Relaxed structures: Cmcm Sr2Ta2O7(010) on P4/nmm Bi2OS2(001)

2 cells of Sr2Ta2O7(010) on 3 of Bi2OS2(001), with [100] along [100]; the film is strained by +4.2% and −0.1% in the plane and −1.3% along its normal. The learned potential PET-MAD placed the film on the substrate, for up to three pairs of terminations. DFT then relaxed up to 6 Å on each side of the interface, with the rest of the substrate held and the rest of the film rigid, and the same atoms of each slab alone.

The interface (24 Bi, 68 O, 24 S, 16 Sr and 16 Ta atoms), relaxed in r2SCAN+rVV10:
148
Lattice="3.9508 0 0 0 11.8525 0 0 0 64.8" pbc="T T F"
S 0.004 1.98 6.512
S 0.004 5.93 6.512
S 0.004 9.881 6.512
Bi 1.967 0.002 6.856
Bi 1.967 3.952 6.856
Bi 1.967 7.903 6.856
S 1.976 0.002 9.341
S 1.976 3.952 9.341
S 1.976 7.903 9.341
Bi 0 1.975 10.676
Bi 0 5.926 10.676
Bi 0 9.877 10.676
O 0 0 11.931
O 1.975 1.975 11.931
O 0 3.951 11.931
O 1.975 5.926 11.931
O 0 7.902 11.931
O 1.975 9.877 11.931
Bi 1.975 0 13.185
Bi 1.975 3.951 13.185
Bi 1.975 7.902 13.185
S 0 1.975 14.537
S 0 5.926 14.537
S 0 9.877 14.537
Bi 0 1.975 17.041
Bi 0 5.926 17.041
Bi 0 9.877 17.041
S 1.975 0 17.402
S 1.975 3.951 17.402
S 1.975 7.902 17.402
S 0 1.975 20.38
S 0 5.926 20.38
S 0 9.877 20.38
Bi 1.975 0 20.741
Bi 1.975 3.951 20.741
Bi 1.975 7.902 20.741
S 1.975 0 23.244
S 1.975 3.951 23.244
S 1.975 7.902 23.244
Bi 0 1.975 24.596
Bi 0 5.926 24.596
Bi 0 9.877 24.596
O 0 0 25.851
O 1.975 1.975 25.851
O 0 3.951 25.851
O 1.975 5.926 25.851
O 0 7.902 25.851
O 1.975 9.877 25.851
Bi 1.975 0 27.106
Bi 1.975 3.951 27.106
Bi 1.975 7.902 27.106
S 0 1.977 28.407
S 0 5.93 28.406
S 0 9.858 28.537
Bi 0 2.015 30.896
Bi 0 5.883 30.894
Bi 0 9.874 31.046
S 1.976 3.886 31.238
S 1.976 11.828 31.232
S 1.976 7.784 31.35
O 0 5.188 33.803
O 0 11.05 33.812
O 0 2.247 33.934
O 0 8.172 34.049
Sr 1.976 0.622 34.261
Sr 1.976 6.633 34.316
Ta 0 3.757 34.968
Ta 0 9.684 35.056
O 1.976 3.894 35.349
O 1.976 9.838 35.411
O 0.001 5.504 36.614
O 0.001 11.433 36.626
O 0 2.539 36.744
O 0 8.473 36.799
Ta 0 0.984 37.895
Sr 1.976 3.92 37.931
Ta 0 6.891 37.904
Sr 1.976 9.849 37.977
O 1.976 1.005 38.108
O 1.976 6.909 38.109
O 0.002 2.487 39.386
O 3.95 5.457 39.391
O 0.002 8.414 39.386
O 3.95 11.383 39.391
O 1.976 3.97 40.644
O 1.976 9.897 40.644
Sr 1.975 1.007 40.796
Sr 1.975 6.933 40.796
Ta 0 3.97 40.881
Ta 0 9.896 40.881
O 3.95 2.479 42.078
O 0.002 5.46 42.079
O 3.95 8.405 42.078
O 0.002 11.386 42.079
O 1.976 1.008 43.367
O 1.976 6.934 43.367
Ta 0 1.006 43.68
Ta 0 6.932 43.68
O 0.001 2.372 44.949
O 0 5.564 44.946
O 0.001 8.299 44.949
O 0 11.49 44.946
Sr 1.976 3.967 45.076
Sr 1.976 9.894 45.076
Sr 0.001 1.004 47.116
Sr 0.001 6.931 47.116
O 1.977 2.601 47.247
O 1.975 5.335 47.241
O 1.977 8.527 47.247
O 1.975 11.261 47.241
Ta 1.976 3.97 48.512
Ta 1.976 9.896 48.512
O 0 3.972 48.825
O 0 9.898 48.825
O 1.975 2.501 50.116
O 1.977 5.441 50.115
O 1.975 8.427 50.116
O 1.977 11.367 50.115
Ta 1.976 1.007 51.311
Ta 1.976 6.934 51.311
Sr 0 3.971 51.394
Sr 0 9.897 51.394
O 0 1.007 51.545
O 0 6.933 51.545
O 1.978 2.487 52.804
O 1.974 5.457 52.808
O 1.978 8.414 52.804
O 1.974 11.383 52.808
O 0 3.97 54.062
O 0 9.897 54.062
Sr 0.006 1.007 54.245
Sr 0.006 6.933 54.245
Ta 1.98 3.97 54.29
Ta 1.98 9.896 54.29
O 1.973 2.505 55.51
O 1.976 5.447 55.497
O 1.973 8.431 55.51
O 1.976 11.374 55.497
O 0.001 1.004 56.82
O 0.001 6.93 56.82
Ta 1.979 0.989 57.21
Ta 1.979 6.915 57.21
Sr 0.001 3.938 57.778
Sr 0.001 9.864 57.778
O 1.978 2.461 58.299
O 1.977 5.432 58.281
O 1.978 8.388 58.299
O 1.977 11.358 58.281

The strained slab of Cmcm Sr2Ta2O7(010) alone (56 O, 16 Sr and 16 Ta atoms), relaxed in r2SCAN+rVV10:
88
Lattice="3.9508 0 0 0 11.8525 0 0 0 38.4" pbc="T T F"
O 3.948 2.945 6.942
O 3.948 8.872 6.942
O 3.948 5.89 7.177
O 3.949 11.816 7.177
Sr 1.973 1.571 7.532
Sr 1.973 7.497 7.532
Ta 3.948 4.349 8.133
Ta 3.948 10.275 8.134
O 1.973 4.138 8.521
O 1.973 10.064 8.521
O 3.948 2.408 9.746
O 3.948 8.334 9.746
O 3.948 5.39 9.961
O 3.949 11.316 9.961
Ta 3.948 1.06 11.063
Sr 1.973 4.055 11.102
Ta 3.948 6.986 11.063
Sr 1.973 9.982 11.103
O 1.973 1.026 11.268
O 1.973 6.952 11.268
O 3.95 2.485 12.548
O 3.95 8.411 12.548
O 3.946 5.455 12.552
O 3.946 11.381 12.552
O 1.972 3.968 13.805
O 1.972 9.894 13.805
Sr 1.972 1.005 13.957
Ta 3.948 3.967 14.042
Sr 1.972 6.931 13.957
Ta 3.948 9.894 14.042
O 3.946 2.476 15.239
O 3.949 5.458 15.24
O 3.946 8.403 15.239
O 3.949 11.384 15.24
O 1.972 1.005 16.528
O 1.972 6.932 16.528
Ta 3.947 1.004 16.842
Ta 3.947 6.93 16.842
O 3.948 2.37 18.11
O 3.947 5.562 18.107
O 3.948 8.296 18.11
O 3.947 11.488 18.107
Sr 1.972 3.965 18.237
Sr 1.972 9.891 18.237
Sr 3.948 1.002 20.277
Sr 3.948 6.928 20.277
O 1.973 2.598 20.408
O 1.972 5.332 20.402
O 1.973 8.524 20.408
O 1.972 11.259 20.402
Ta 1.972 3.968 21.673
Ta 1.972 9.894 21.673
O 3.948 3.97 21.986
O 3.948 9.896 21.986
O 1.971 2.498 23.277
O 1.974 5.438 23.276
O 1.971 8.425 23.277
O 1.974 11.365 23.276
Ta 1.972 1.005 24.472
Ta 1.972 6.931 24.472
Sr 3.947 3.969 24.555
Sr 3.947 9.895 24.555
O 3.948 1.005 24.707
O 3.948 6.931 24.707
O 1.974 2.485 25.965
O 1.971 5.455 25.969
O 1.974 8.411 25.965
O 1.971 11.381 25.969
O 3.948 3.968 27.223
O 3.948 9.894 27.223
Sr 0.002 1.004 27.406
Sr 0.002 6.931 27.406
Ta 1.976 3.967 27.451
Ta 1.976 9.894 27.451
O 1.969 2.502 28.671
O 1.972 5.445 28.658
O 1.969 8.428 28.671
O 1.972 11.371 28.658
O 3.949 1.002 29.981
O 3.949 6.928 29.981
Ta 1.975 0.987 30.372
Ta 1.975 6.913 30.372
Sr 3.949 3.936 30.939
Sr 3.949 9.862 30.939
O 1.973 5.43 31.443
O 1.973 11.356 31.443
O 1.974 2.459 31.46
O 1.974 8.385 31.46
